Relaxed point defects in Nd2Zr2O7 (Fd-3m)

Each is one defect in a periodic cell, named by the atoms that it adds and removes. Nearby atoms may have rearranged, and its site needn't be the most stable one. Unless it was free, the lattice is the bulk crystal's, which may come from another functional.

One O vacancy (Nd16O55Zr16, charge +2), loosely relaxed in r2SCAN:
87
Lattice="0 10.7092 0 -10.7092 0 0 0 0 10.7092" pbc="T T T"
Nd -10.687 0.011 0.01
Zr -2.653 2.669 0.007
Nd -2.621 8 0.01
Zr -8.017 8.063 0.023
O -1.345 4.033 0.9
O -6.721 9.534 0.948
O -9.284 1.339 1.338
O -1.72 1.337 1.337
O -4.037 3.532 1.344
O -9.381 4.47 1.302
O -7.094 6.69 1.336
O -4.01 6.689 1.339
O -0.934 6.693 1.339
O -4.03 9.847 1.321
O -9.378 8.912 1.372
O -6.729 3.84 1.723
O -1.34 9.354 1.775
Zr -2.652 0.003 2.668
Nd -10.693 2.667 2.666
Zr -8.016 5.318 2.652
Nd -2.615 5.389 2.676
Nd -5.346 8.025 2.704
Zr -0.011 7.997 2.686
Zr -5.26 2.832 2.827
Nd -8.217 10.586 2.791
O -4.038 1.345 3.516
O -9.355 6.664 3.549
O -6.725 1.725 3.845
O -1.345 0.898 4.032
O -8.923 3.984 3.984
O -1.325 3.997 3.999
O -6.676 6.196 3.995
O -1.343 7.096 4.014
O -6.71 9.338 4.039
O -3.562 9.381 4.003
O -4.388 4.056 4.056
O -9.834 9.334 4.052
O -9.38 1.303 4.468
O -4.036 6.717 4.46
Zr -8.016 2.654 5.317
Nd -10.703 5.337 5.336
Nd -5.351 10.682 5.344
Nd -2.618 2.677 5.388
Zr -5.365 5.394 5.396
Nd -8.044 8.018 5.372
Zr -2.679 8.029 5.358
Zr -0.014 10.698 5.389
O -6.678 3.996 6.203
O -1.343 9.37 6.294
O -7.095 1.337 6.69
O -4.014 1.336 6.684
O -0.935 1.338 6.691
O -9.355 3.553 6.665
O -4.035 4.459 6.717
O -9.394 6.69 6.692
O -6.324 6.692 6.69
O -1.779 6.693 6.692
O -4.036 8.923 6.668
O -9.356 9.832 6.72
O -1.342 4.016 7.092
O -6.679 9.387 7.181
Nd -2.62 0.005 7.995
Nd -5.346 2.702 8.03
Zr -0.014 2.686 7.996
Nd -8.039 5.369 8.018
Zr -2.678 5.358 8.028
Nd -10.703 8.046 8.047
Zr -5.366 7.987 7.986
Zr -8.015 0.022 8.066
O -9.379 1.373 8.912
O -4.038 6.667 8.924
O -6.706 4.042 9.342
O -9.834 4.052 9.332
O -4.393 9.329 9.327
O -1.342 1.778 9.354
O -3.562 4.004 9.38
O -1.343 6.293 9.369
O -6.68 7.186 9.385
O -8.923 9.401 9.401
O -1.327 9.388 9.388
O -6.723 0.948 9.536
O -4.032 1.326 9.846
O -9.357 6.719 9.828
Nd -8.214 2.796 10.592
Zr -5.257 10.56 10.557
Nd -5.341 5.35 10.681
Zr -0.015 5.39 10.699

One O vacancy (Nd16O55Zr16, charge +1, atomic moments summing to 0.4 μB), loosely relaxed in r2SCAN:
87
Lattice="0 10.7092 0 -10.7092 0 0 0 0 10.7092" pbc="T T T"
Nd -10.704 0.005 0.002
Zr -2.689 2.668 0.006
Nd -2.653 8.031 0.017
Zr -8.017 8.059 0.015
O -1.329 4.011 0.885
O -6.723 9.517 0.945
O -9.31 1.336 1.336
O -1.757 1.337 1.337
O -4.001 3.635 1.345
O -9.376 4.469 1.309
O -7.096 6.692 1.336
O -4.011 6.693 1.337
O -0.933 6.692 1.337
O -4.001 9.744 1.329
O -9.375 8.915 1.364
O -6.724 3.863 1.724
O -1.329 9.373 1.793
Zr -2.69 0.006 2.668
Nd -10.703 2.669 2.669
Zr -5.288 2.73 2.726
Zr -8.016 5.325 2.657
Nd -2.654 5.354 2.66
Nd -5.337 8.031 2.691
Zr -0.016 8.004 2.685
Nd -8.189 10.6 2.781
O -9.359 6.661 3.548
O -4.001 1.346 3.633
O -6.725 1.73 3.861
O -1.329 0.881 4.011
O -8.926 3.987 3.986
O -4.421 4.014 4.014
O -1.327 4.002 4.004
O -6.688 6.212 4.006
O -1.336 7.109 4.023
O -9.816 9.334 4.05
O -6.699 9.344 4.04
O -3.579 9.374 4.012
O -4.026 6.702 4.448
O -9.376 1.31 4.466
Zr -8.016 2.659 5.323
Nd -10.707 5.344 5.343
Nd -5.335 10.696 5.349
Nd -2.655 2.659 5.355
Zr -5.352 5.364 5.365
Nd -8.023 8.016 5.373
Zr -2.678 8.028 5.357
Zr -0.016 10.699 5.38
O -6.688 4.007 6.216
O -1.336 9.361 6.279
O -7.096 1.337 6.69
O -4.011 1.337 6.692
O -0.933 1.337 6.692
O -9.359 3.551 6.661
O -4.025 4.449 6.702
O -9.386 6.694 6.689
O -6.273 6.693 6.691
O -1.788 6.692 6.692
O -4.025 8.934 6.683
O -9.359 9.831 6.721
O -1.336 4.024 7.105
O -6.688 9.377 7.17
Nd -2.655 0.015 8.03
Nd -5.335 2.689 8.031
Zr -0.016 2.686 8.002
Nd -8.026 5.373 8.011
Zr -2.678 5.356 8.028
Zr -5.351 8.02 8.02
Nd -0.001 8.04 8.041
Zr -8.016 0.017 8.057
O -9.376 1.365 8.914
O -4.026 6.681 8.934
O -6.7 4.041 9.342
O -9.816 4.05 9.334
O -1.328 1.794 9.373
O -3.579 4.012 9.373
O -1.336 6.278 9.361
O -6.688 7.171 9.376
O -8.925 9.398 9.397
O -4.42 9.369 9.37
O -1.327 9.382 9.382
O -6.723 0.946 9.517
O -4 1.328 9.746
O -9.359 6.722 9.828
Nd -8.189 2.781 10.603
Nd -5.334 5.352 10.693
Zr -0.016 5.381 10.699
Zr -5.287 10.655 10.655

One Nd vacancy (Nd15O56Zr16, charge -3), loosely relaxed in r2SCAN:
87
Lattice="0 10.7092 0 -10.7092 0 0 0 0 10.7092" pbc="T T T"
Nd -2.555 8.154 0.122
O -1.327 4.011 0.907
O -6.699 9.382 0.909
O -6.178 1.339 1.331
O -4.042 3.674 1.34
O -9.373 4.531 1.335
O -7.035 6.666 1.34
O -3.989 6.721 1.317
O -0.906 6.705 1.324
O -4.005 9.804 1.325
O -9.3 1.411 1.41
O -2.05 1.46 1.456
O -9.249 8.657 1.457
O -6.692 4.018 1.833
O -1.456 9.253 2.053
Nd -0.12 2.564 2.558
Nd -8.153 10.589 2.557
Zr -2.715 0.003 2.715
Zr -5.371 2.674 2.671
Zr -8.035 5.339 2.671
Nd -2.693 5.358 2.689
Zr -10.707 7.992 2.715
Nd -5.351 8.014 2.689
O -4.043 1.343 3.673
O -9.365 6.667 3.674
O -1.328 0.913 4.008
O -6.693 1.832 4.012
O -8.877 4.016 4.012
O -4.428 4.024 4.021
O -1.324 3.994 3.985
O -6.684 6.282 4.021
O -1.342 7.036 4.04
O -9.798 9.382 4.006
O -6.715 9.387 3.987
O -3.673 9.367 4.04
O -4.022 6.686 4.428
O -9.371 1.336 4.526
Zr -8.034 2.674 5.334
Nd -2.69 2.694 5.348
Nd -5.348 0.001 5.357
Zr 0.001 0.001 5.352
Zr -5.353 5.356 5.352
Nd -0.001 5.355 5.352
Nd -8.015 8.016 5.352
Zr -2.671 8.037 5.369
O -1.335 9.376 6.176
O -6.683 4.023 6.277
O -7.033 1.344 6.663
O -3.986 1.327 6.719
O -0.905 1.329 6.7
O -9.363 3.676 6.664
O -4.022 4.431 6.683
O -9.384 6.719 6.718
O -6.281 6.685 6.684
O -1.827 6.695 6.691
O -4.018 8.874 6.687
O -9.38 9.8 6.698
O -1.341 4.043 7.031
O -6.666 9.367 7.03
Zr -7.99 0 7.989
Zr -10.706 2.72 7.99
Nd -5.355 2.695 8.014
Nd -8.014 5.355 8.015
Zr -2.671 5.372 8.033
Zr -5.336 8.036 8.033
Nd -10.587 8.151 8.148
Nd -2.551 0.131 8.15
O -9.248 1.46 8.652
O -4.016 6.692 8.87
O -1.455 2.056 9.25
O -8.655 9.253 9.25
O -1.408 9.302 9.295
O -6.699 0.909 9.378
O -9.798 4.009 9.38
O -6.718 3.99 9.384
O -3.67 4.044 9.363
O -1.333 6.181 9.37
O -6.664 7.037 9.365
O -4.53 9.372 9.372
O -4.004 1.327 9.798
O -9.379 6.703 9.797
Nd -8.148 2.556 10.585
Zr -5.353 0.001 10.706
Zr -2.716 2.72 10.708
Zr -10.708 5.357 10.706
Nd -5.352 5.354 10.705
Zr -7.991 7.993 10.708

One Zr vacancy (Nd16O56Zr15, charge -4), loosely relaxed in r2SCAN:
87
Lattice="0 10.7092 0 -10.7092 0 0 0 0 10.7092" pbc="T T T"
Nd -10.707 0.001 0.002
Zr -5.353 0 0
Nd -8.007 2.701 0.031
Zr -2.68 2.68 -0.001
Nd -5.353 5.355 0
Zr 0.001 5.354 0
Zr -8.028 8.028 0.001
O -1.317 3.992 0.891
O -6.715 9.392 0.892
O -9.369 1.341 1.339
O -1.76 1.341 1.341
O -4.047 3.569 1.282
O -7.139 6.661 1.282
O -4.017 6.69 1.289
O -0.889 6.716 1.318
O -9.366 8.949 1.342
O -3.992 9.819 1.317
O -6.244 1.353 1.354
O -9.355 4.466 1.354
O -6.671 4.037 1.823
O -1.341 9.367 1.757
Nd -8.009 0.031 2.7
Zr -2.679 0 2.68
Nd -10.68 2.701 2.7
Zr 0.001 8.029 2.68
Zr -5.296 2.751 2.752
Zr -7.957 5.412 2.752
Nd -2.759 5.354 2.758
Nd -5.354 7.947 2.758
O -4.047 1.281 3.569
O -9.427 6.661 3.569
O -4.185 3.923 3.922
O -6.784 6.523 3.923
O -1.316 0.89 3.993
O -6.671 1.821 4.037
O -8.89 4.038 4.038
O -1.292 4.017 4.019
O -1.279 7.141 4.049
O -9.819 9.392 3.993
O -6.689 9.42 4.017
O -3.568 9.428 4.049
O -3.92 6.787 4.185
O -9.355 1.353 4.46
Nd -7.947 7.951 5.35
Zr -2.749 7.958 5.298
Zr -10.708 0 5.354
Nd -5.353 0 5.356
Zr -7.957 2.752 5.411
Nd -2.76 2.759 5.355
Nd -0.001 5.353 5.354
O -1.352 9.357 6.25
O -6.786 3.922 6.524
O -7.141 1.281 6.66
O -4.018 1.292 6.691
O -0.889 1.318 6.716
O -9.428 3.568 6.661
O -9.412 6.689 6.692
O -1.818 6.672 6.672
O -4.037 8.887 6.672
O -9.391 9.818 6.716
O -3.922 4.185 6.787
O -6.526 6.786 6.788
O -1.279 4.049 7.141
O -6.66 9.429 7.141
Zr -8.028 0 8.029
Zr 0.001 2.68 8.03
Nd -5.355 2.761 7.951
Nd -7.944 5.348 7.957
Zr -2.75 5.297 7.958
Zr -5.411 7.958 7.958
Nd -0.029 8.009 8.009
Nd -2.702 10.679 8.008
O -4.036 6.672 8.886
O -9.367 1.341 8.952
O -6.716 0.891 9.392
O -1.342 1.759 9.366
O -9.819 3.993 9.392
O -6.688 4.015 9.424
O -3.569 4.049 9.428
O -1.352 6.244 9.356
O -6.661 7.139 9.427
O -8.949 9.367 9.368
O -4.464 9.356 9.356
O -1.339 9.371 9.371
O -3.993 1.318 9.816
O -9.39 6.716 9.816
Nd -2.701 8.006 10.68

One Zr vacancy (Nd16O56Zr15, charge -3, atomic moments summing to 0.9 μB), loosely relaxed in r2SCAN:
87
Lattice="0 10.7092 0 -10.7092 0 0 0 0 10.7092" pbc="T T T"
Zr -5.353 0 0
Nd -8.011 2.695 0.026
Zr -2.676 2.676 0
Nd -5.353 5.354 0.002
Zr 0.001 5.354 0
Zr -8.031 8.032 0
O -1.316 3.993 0.892
O -6.714 9.392 0.894
O -9.372 1.341 1.337
O -1.757 1.342 1.343
O -4.038 3.571 1.293
O -7.137 6.669 1.292
O -4.01 6.691 1.285
O -0.89 6.716 1.317
O -9.365 8.951 1.344
O -3.993 9.819 1.317
O -6.237 1.355 1.356
O -9.353 4.47 1.355
O -6.666 4.042 1.828
O -1.341 9.367 1.756
Nd -8.015 0.029 2.693
Zr -2.675 0 2.675
Nd -10.685 2.696 2.697
Zr -5.309 2.74 2.74
Zr -7.968 5.4 2.741
Nd -2.742 5.352 2.74
Nd -5.35 7.96 2.733
Zr 0.001 8.033 2.675
O -4.04 1.29 3.571
O -9.419 6.668 3.567
O -4.183 3.93 3.929
O -6.778 6.529 3.929
O -1.317 0.889 3.994
O -6.666 1.825 4.043
O -8.885 4.042 4.042
O -1.286 4.02 4.016
O -1.292 7.139 4.04
O -9.818 9.392 3.994
O -6.697 9.41 4.017
O -3.57 9.416 4.041
O -3.927 6.78 4.184
O -9.353 1.355 4.464
Nd -2.735 2.747 5.349
Zr -2.736 7.971 5.312
Zr -10.708 0 5.355
Zr -7.97 2.74 5.398
Nd -10.706 5.356 5.357
Nd -7.977 7.957 5.362
Nd -5.356 10.707 5.353
O -1.354 9.355 6.245
O -6.778 3.931 6.527
O -7.137 1.293 6.669
O -4.01 1.289 6.692
O -0.89 1.317 6.715
O -9.416 3.568 6.67
O -9.425 6.693 6.696
O -1.824 6.667 6.667
O -4.041 8.885 6.667
O -9.391 9.821 6.715
O -3.929 4.181 6.778
O -6.523 6.778 6.78
O -1.288 4.041 7.141
O -6.667 9.419 7.139
Zr -8.032 0 8.034
Nd -5.352 2.744 7.973
Zr 0.001 2.676 8.034
Zr -2.739 5.308 7.968
Nd -7.972 5.362 7.964
Zr -5.398 7.969 7.969
Nd -0.023 8.015 8.015
Nd -2.688 10.678 8.023
O -4.041 6.667 8.882
O -9.366 1.342 8.955
O -6.715 0.891 9.393
O -1.342 1.759 9.367
O -9.817 3.993 9.393
O -6.696 4.021 9.419
O -3.571 4.041 9.418
O -1.355 6.238 9.354
O -6.668 7.136 9.417
O -8.949 9.367 9.368
O -4.47 9.354 9.354
O -1.335 9.366 9.372
O -3.993 1.317 9.816
O -9.392 6.716 9.818
Nd -2.693 8.016 10.683
Nd -0.001 10.707 10.707

One interstitial O atom (Nd16O57Zr16, charge -1, atomic moments summing to 0.9 μB), loosely relaxed in r2SCAN:
89
Lattice="0 10.7092 0 -10.7092 0 0 0 0 10.7092" pbc="T T T"
Zr -5.344 0.036 0
Zr -2.68 2.696 0.001
Zr -10.672 5.364 0
Zr -8.013 8.029 0.001
O -1.321 4.032 0.899
O -6.677 9.388 0.9
O -1.773 1.338 1.306
O -9.356 1.354 1.317
O -6.232 1.381 1.345
O -9.328 4.477 1.345
O -7.12 6.681 1.35
O -3.993 6.708 1.317
O -0.871 6.725 1.306
O -9.369 8.934 1.307
O -3.985 9.837 1.306
O -4.027 3.589 1.351
O -6.68 4.028 1.494
O -1.321 9.387 1.787
Nd -8.01 0.016 2.678
Zr -2.678 0.036 2.664
Nd -10.694 2.702 2.678
Nd -2.649 5.356 2.666
Zr -10.672 8.031 2.665
Nd -5.347 8.053 2.659
Zr -5.444 2.787 2.764
Zr -7.921 5.265 2.764
O -4.023 1.381 3.552
O -9.326 6.686 3.553
O -1.324 0.928 4
O -6.678 1.532 3.999
O -9.176 4.031 4
O -6.673 4.036 3.997
O -4.168 4.027 4.004
O -1.322 4.031 4
O -6.68 6.541 4.003
O -1.322 7.136 3.999
O -9.78 9.385 4
O -6.675 9.384 3.996
O -3.574 9.386 3.999
O -9.333 1.377 4.441
O -4.027 6.68 4.439
Zr -7.917 2.793 5.237
Zr -5.443 5.265 5.246
Zr -10.672 0.037 5.333
Nd -5.359 0.017 5.332
Nd -2.646 2.701 5.334
Nd -10.694 5.35 5.33
Zr -2.676 8.032 5.337
Nd -8.009 8.06 5.335
O -1.324 9.387 6.212
O -6.678 4.03 6.497
O -6.232 6.685 6.65
O -0.873 1.339 6.693
O -7.12 1.377 6.652
O -3.996 1.352 6.677
O -9.331 3.589 6.654
O -4.023 4.477 6.65
O -9.358 6.71 6.68
O -1.775 6.724 6.692
O -3.984 8.933 6.692
O -9.371 9.835 6.692
O -1.324 4.031 7.102
O -6.678 9.384 7.101
Zr -8.01 0.037 7.993
Nd -2.662 0.021 8.011
Zr -10.671 2.698 7.995
Nd -5.355 2.7 8.017
Nd -8.007 5.35 8.019
Zr -2.68 5.364 7.997
Zr -5.345 8.028 7.996
Nd -10.685 8.052 8.013
O -9.37 1.338 8.903
O -3.984 6.725 8.903
O -6.678 0.929 9.355
O -1.322 1.825 9.356
O -9.78 4.031 9.355
O -6.675 4.031 9.353
O -3.573 4.032 9.354
O -1.321 6.245 9.353
O -6.677 7.135 9.353
O -8.882 9.385 9.354
O -4.465 9.388 9.352
O -1.322 9.388 9.356
O -3.985 1.339 9.804
O -9.37 6.724 9.803
Nd -10.689 0.026 10.691
Nd -8.006 2.7 10.679
Nd -5.349 5.363 10.683
Nd -2.661 8.042 10.696

One interstitial Nd atom (Nd17O56Zr16, charge +3), loosely relaxed in r2SCAN:
89
Lattice="0 10.7092 0 -10.7092 0 0 0 0 10.7092" pbc="T T T"
Zr -2.716 2.729 0.038
Zr -7.979 7.992 0.039
Nd -7.994 2.716 0.108
O -1.377 4.128 0.809
O -6.582 9.333 0.814
O -6.323 1.27 1.309
O -9.438 4.386 1.31
O -3.933 6.773 1.265
O -0.68 6.755 1.275
O -3.953 10.028 1.276
O -9.367 1.344 1.373
O -1.755 1.437 1.373
O -7.076 6.581 1.449
O -9.272 8.952 1.373
O -4.127 3.632 1.451
O -1.303 9.406 1.685
O -6.88 3.828 2.116
Nd -2.211 5.546 2.483
Nd -5.159 8.495 2.484
Nd -5.291 5.418 2.616
Zr -2.558 0.049 2.674
Zr -5.409 2.375 2.73
Zr -8.333 5.3 2.731
Zr -10.66 8.15 2.675
Nd -0.024 2.597 2.76
Nd -8.113 10.685 2.755
O -3.987 1.269 3.643
O -9.439 6.722 3.642
O -1.375 7.221 3.903
O -3.485 9.333 3.902
O -1.304 0.933 4.032
O -1.414 4.054 3.977
O -6.654 9.298 3.977
O -9.774 9.404 4.031
O -6.738 1.592 4.059
O -9.116 3.971 4.059
O -4.793 3.828 4.203
O -6.881 5.915 4.203
O -4.129 6.582 4.401
O -9.379 1.329 4.485
Nd -2.788 2.714 5.316
Nd -7.996 7.921 5.319
Zr -2.716 7.992 5.302
Zr -8.042 2.666 5.362
Nd -0.025 5.274 5.433
Nd -5.436 10.688 5.438
Zr -0.014 10.693 5.401
Zr -5.409 5.299 5.657
O -1.37 9.338 6.21
O -6.738 3.97 6.436
O -1.758 6.655 6.593
O -4.052 8.953 6.593
O -7.169 1.329 6.7
O -4.051 1.344 6.692
O -0.919 1.301 6.728
O -9.379 3.54 6.7
O -9.366 6.655 6.691
O -9.405 9.786 6.727
O -3.988 4.384 6.762
O -6.322 6.72 6.763
O -1.305 3.997 7.095
O -6.71 9.405 7.095
Nd -2.635 0.058 7.972
Zr -0.016 2.629 8.047
Zr -2.559 5.354 7.982
Nd -10.649 8.074 7.972
Zr -5.353 8.15 7.982
Zr -8.08 10.693 8.047
Nd -5.438 2.598 8.058
Nd -8.11 5.268 8.056
O -3.952 6.756 8.714
O -9.407 1.302 8.952
O -6.711 0.933 9.337
O -9.775 3.998 9.336
O -1.303 6.344 9.334
O -4.366 9.406 9.335
O -1.271 9.437 9.301
O -1.372 1.82 9.401
O -6.652 4.056 9.448
O -3.488 4.128 9.409
O -6.579 7.224 9.41
O -8.887 9.338 9.402
O -4.053 1.437 9.788
O -9.271 6.656 9.786
Nd -5.16 5.55 10.247
Zr -5.354 0.048 10.591
Zr -10.659 5.355 10.591
Nd -2.572 8.138 10.602
Nd -10.65 0.059 10.665

One interstitial Nd atom (Nd17O56Zr16, charge +2, atomic moments summing to 0.8 μB), loosely relaxed in r2SCAN:
89
Lattice="0 10.7092 0 -10.7092 0 0 0 0 10.7092" pbc="T T T"
Zr -2.705 2.726 0.042
Zr -7.981 8.002 0.044
Nd -7.991 2.72 0.11
O -1.332 4.102 0.814
O -6.609 9.376 0.821
O -3.931 6.772 1.23
O -0.724 6.78 1.247
O -3.928 9.98 1.247
O -6.293 1.293 1.299
O -9.419 4.416 1.3
O -9.363 1.347 1.372
O -1.755 1.423 1.371
O -4.053 3.624 1.449
O -9.286 8.954 1.372
O -7.088 6.651 1.452
O -1.291 9.418 1.703
O -6.917 3.796 2.099
Nd -2.261 5.496 2.474
Nd -5.211 8.438 2.48
Nd -5.309 5.396 2.611
Zr -2.582 0.043 2.677
Zr -5.4 2.429 2.729
Zr -8.287 5.309 2.729
Zr -10.667 8.129 2.677
Nd -0.027 2.602 2.758
Nd -8.104 10.683 2.755
O -3.992 1.273 3.642
O -9.44 6.716 3.643
O -1.388 7.204 3.894
O -3.505 9.324 3.896
O -1.308 0.923 4.025
O -1.417 4.03 3.99
O -6.68 9.293 3.993
O -9.783 9.4 4.026
O -6.737 1.596 4.052
O -9.113 3.971 4.053
O -4.77 3.82 4.26
O -6.89 5.937 4.257
O -9.381 1.328 4.482
O -4.13 6.583 4.474
Nd -2.801 2.719 5.325
Nd -7.992 7.906 5.326
Zr -2.731 7.978 5.288
Zr -8.041 2.667 5.35
Nd -0.022 5.279 5.407
Nd -5.429 10.689 5.408
Zr -0.023 10.683 5.393
Zr -5.402 5.307 5.679
O -1.373 9.335 6.209
O -6.743 3.964 6.443
O -1.746 6.656 6.588
O -4.051 8.964 6.59
O -7.17 1.329 6.695
O -4.058 1.334 6.695
O -0.916 1.295 6.728
O -9.379 3.539 6.695
O -9.377 6.648 6.695
O -9.412 9.791 6.728
O -3.995 4.371 6.796
O -6.337 6.713 6.797
O -1.304 3.995 7.082
O -6.713 9.404 7.082
Nd -2.639 0.046 7.97
Zr -0.018 2.627 8.041
Nd -8.121 5.258 8.049
Zr -2.546 5.358 7.981
Nd -10.661 8.069 7.971
Zr -5.35 8.163 7.981
Zr -8.08 10.689 8.041
Nd -5.447 2.586 8.051
O -3.957 6.752 8.674
O -9.396 1.312 8.946
O -6.705 0.923 9.332
O -9.784 4.003 9.331
O -1.289 6.338 9.32
O -4.372 9.419 9.321
O -1.268 9.44 9.3
O -1.358 1.806 9.397
O -3.459 4.142 9.423
O -6.563 7.252 9.427
O -8.9 9.35 9.398
O -6.647 4.061 9.451
O -4.047 1.443 9.779
O -9.264 6.662 9.776
Nd -5.135 5.571 10.231
Zr -5.342 0.054 10.602
Zr -10.654 5.367 10.597
Nd -10.646 0.063 10.656
Nd -2.547 8.167 10.667

One interstitial Zr atom (Nd16O56Zr17, charge +4), loosely relaxed in r2SCAN:
89
Lattice="0 10.7092 0 -10.7092 0 0 0 0 10.7092" pbc="T T T"
Zr -0.013 5.341 0.037
O -6.695 9.369 0.851
O -4.082 3.234 1.25
O -1.49 3.866 1.165
O -6.398 1.316 1.295
O -2.12 1.274 1.253
O -9.424 1.353 1.327
O -4.003 6.634 1.33
O -7.109 6.733 1.309
O -9.331 8.958 1.309
O -4.039 9.663 1.295
O -9.382 4.509 1.399
O -0.84 6.681 1.4
O -6.707 4.065 1.698
O -1.287 9.358 1.699
Zr -5.62 2.639 2.619
Nd -5.421 8.006 2.59
Zr -2.718 10.443 2.616
Nd -8.049 10.642 2.591
Zr -2.644 2.712 2.694
Zr -7.987 5.45 2.659
Zr -10.613 8.077 2.659
Nd -10.284 2.835 2.809
Nd -2.518 5.785 2.81
O -4.087 1.266 3.193
O -9.329 6.734 3.618
O -4.162 3.851 3.846
O -1.5 1.186 3.852
O -6.712 1.718 4.044
O -1.378 3.977 3.958
O -6.595 6.238 3.961
O -6.702 9.357 3.97
O -3.635 9.355 4.047
O -9.819 9.466 3.964
O -8.779 4.079 4.061
O -1.276 7.291 4.06
O -9.389 1.42 4.493
O -3.935 6.674 4.495
Zr -0.017 0.056 5.321
Zr -5.304 5.344 5.329
Nd -8.017 8.065 5.349
Nd -5.37 10.691 5.327
Zr -7.988 2.678 5.432
Nd -10.651 5.404 5.407
Zr -2.676 8.075 5.432
Nd -2.521 2.833 5.767
O -6.596 3.978 6.222
O -1.373 9.465 6.227
O -4.005 1.351 6.622
O -6.199 6.652 6.642
O -9.411 9.864 6.639
O -7.111 1.327 6.715
O -0.839 1.418 6.66
O -9.329 3.642 6.716
O -3.935 4.514 6.657
O -9.35 6.713 6.692
O -1.712 6.734 6.716
O -4.027 8.956 6.716
O -6.722 9.342 7.065
O -1.27 4.083 7.265
Nd -5.425 2.612 7.997
Nd -7.996 5.383 8.04
Zr -5.391 8.029 8.009
Nd -10.685 8.07 8.029
Nd -2.743 10.642 7.998
Zr -8.036 10.672 8.008
Zr -10.612 2.677 8.058
Zr -2.677 5.452 8.057
O -9.326 1.328 8.936
O -4.026 6.737 8.934
O -6.692 0.863 9.348
O -1.293 1.717 9.33
O -6.705 3.994 9.338
O -3.636 4.061 9.33
O -6.721 7.098 9.324
O -8.97 9.343 9.325
O -4.489 9.371 9.348
O -1.364 9.354 9.339
O -9.831 3.976 9.453
O -1.379 6.232 9.454
O -4.04 1.313 9.652
O -9.406 6.655 9.842
Zr -2.716 2.638 10.424
Nd -8.051 2.621 10.62
Nd -2.738 8.006 10.626
Nd -5.363 5.328 10.682
Zr -8.04 8.023 10.658
Zr -5.357 10.706 10.693
Nd -0.021 10.695 10.679

One interstitial Zr atom (Nd16O56Zr17, charge +3, atomic moments summing to 0.8 μB), loosely relaxed in r2SCAN:
89
Lattice="0 10.7092 0 -10.7092 0 0 0 0 10.7092" pbc="T T T"
Zr -0.024 5.329 0.042
O -6.694 9.365 0.859
O -1.439 3.918 1.117
O -4.112 3.279 1.249
O -2.066 1.249 1.271
O -6.385 1.315 1.298
O -9.413 1.352 1.318
O -3.998 6.643 1.33
O -7.109 6.728 1.309
O -9.331 8.969 1.308
O -4.039 9.677 1.298
O -9.364 4.498 1.384
O -0.833 6.69 1.397
O -6.716 4.057 1.706
O -1.296 9.339 1.694
Zr -5.603 2.643 2.633
Nd -5.425 8.014 2.589
Zr -2.707 10.443 2.635
Nd -8.043 10.652 2.596
Zr -2.636 2.735 2.686
Zr -7.99 5.445 2.664
Zr -10.605 8.081 2.661
Nd -10.316 2.83 2.791
Nd -2.508 5.796 2.817
O -4.071 1.269 3.246
O -9.326 6.738 3.606
O -1.441 1.061 3.887
O -4.26 3.914 3.883
O -1.349 4.022 3.95
O -6.717 1.715 4.042
O -6.597 6.242 3.961
O -3.647 9.338 4.044
O -6.706 9.357 3.967
O -9.807 9.465 3.966
O -8.799 4.082 4.066
O -1.279 7.314 4.057
O -9.39 1.424 4.492
O -3.927 6.674 4.508
Zr -0.045 0.071 5.294
Zr -5.288 5.317 5.303
Nd -8.017 8.065 5.35
Nd -5.366 10.692 5.322
Zr -7.994 2.677 5.43
Nd -10.653 5.373 5.428
Zr -2.677 8.077 5.444
Nd -2.562 2.801 5.655
O -6.608 3.983 6.223
O -1.368 9.458 6.238
O -4.023 1.337 6.632
O -6.203 6.654 6.644
O -9.408 9.856 6.64
O -7.109 1.331 6.714
O -0.866 1.407 6.669
O -9.328 3.633 6.721
O -3.956 4.482 6.679
O -9.345 6.713 6.7
O -1.723 6.734 6.718
O -4.025 8.969 6.718
O -6.721 9.344 7.066
O -1.267 4.084 7.205
Nd -5.408 2.627 7.997
Zr -10.636 2.676 8.047
Nd -7.985 5.385 8.044
Zr -2.674 5.427 8.045
Zr -5.389 8.018 7.998
Nd -10.685 8.076 8.029
Zr -8.049 10.675 7.997
Nd -2.73 10.664 8.001
O -9.338 1.332 8.923
O -4.023 6.725 8.921
O -6.698 0.864 9.35
O -1.298 1.731 9.347
O -6.696 3.997 9.345
O -3.615 4.056 9.346
O -6.717 7.104 9.327
O -8.966 9.343 9.324
O -1.362 9.361 9.342
O -9.838 3.978 9.439
O -1.377 6.228 9.443
O -4.486 9.364 9.352
O -4.036 1.318 9.671
O -9.4 6.658 9.839
Zr -2.71 2.642 10.482
Nd -8.051 2.621 10.613
Nd -2.745 8.01 10.61
Nd -5.352 5.312 10.698
Zr -8.044 8.02 10.655
Zr -5.36 10.704 10.684
Nd -0.035 10.702 10.695
